Relaxed crystal structures

Rb2K2OsO4 (C2/m), relaxed in r2SCAN:
{"group": "C2/m", "cell": {"a": 9.739, "b": 6.403, "c": 6.089, "beta": 108.18}, "sites": [["Rb", "4i", 0.3821, 0, 0.1603], ["K", "4i", 0.1952, 0, 0.5886], ["Os", "2a", 0, 0, 0], ["O", "8j", 0.1105, 0.2088, 0.1985]]}

Cs2KOsO6 (Imm2), relaxed in r2SCAN:
{"group": "Imm2", "cell": {"a": 6.346, "b": 9.123, "c": 6.426}, "sites": [["Os", "2a", 0, 0, 0.028], ["K", "2b", 0, 0.5, 0.0132], ["Cs", "4d", 0, 0.2513, 0.5108], ["O", "4d", 0, 0.1993, 0.021], ["O", "4c", 0.2233, 0, 0.1981], ["O", "4c", 0.1756, 0, 0.7817]]}

Cs2OsO5 (P63/mmc), relaxed in r2SCAN:
{"group": "P6_3/mmc", "cell": {"a": 6.516, "c": 9.584}, "sites": [["Cs", "2a", 0, 0, 0], ["Cs", "2d", "1/3", "2/3", 0.75], ["Os", "2c", "1/3", "2/3", 0.25], ["O", "4f", "1/3", "2/3", 0.0625], ["O", "6h", 0.1764, 0.3528, 0.25]]}

Cs2LiOsO6 (Cm), relaxed in r2SCAN:
{"group": "Cm", "cell": {"a": 10.922, "b": 6.418, "c": 5.13, "beta": 88.83}, "sites": [["Os", "2a", 0.0126, 0, 0.981], ["Li", "2a", -0.0387, 0, 0.4837], ["Cs", "2a", 0.3298, 0, 0.2761], ["Cs", "2a", 0.6589, 0, 0.7253], ["O", "2a", 0.8417, 0, 0.2097], ["O", "2a", 0.1523, 0, 0.805], ["O", "4b", 0.0456, 0.1959, 0.2252], ["O", "4b", 0.9335, 0.1959, 0.7931]]}
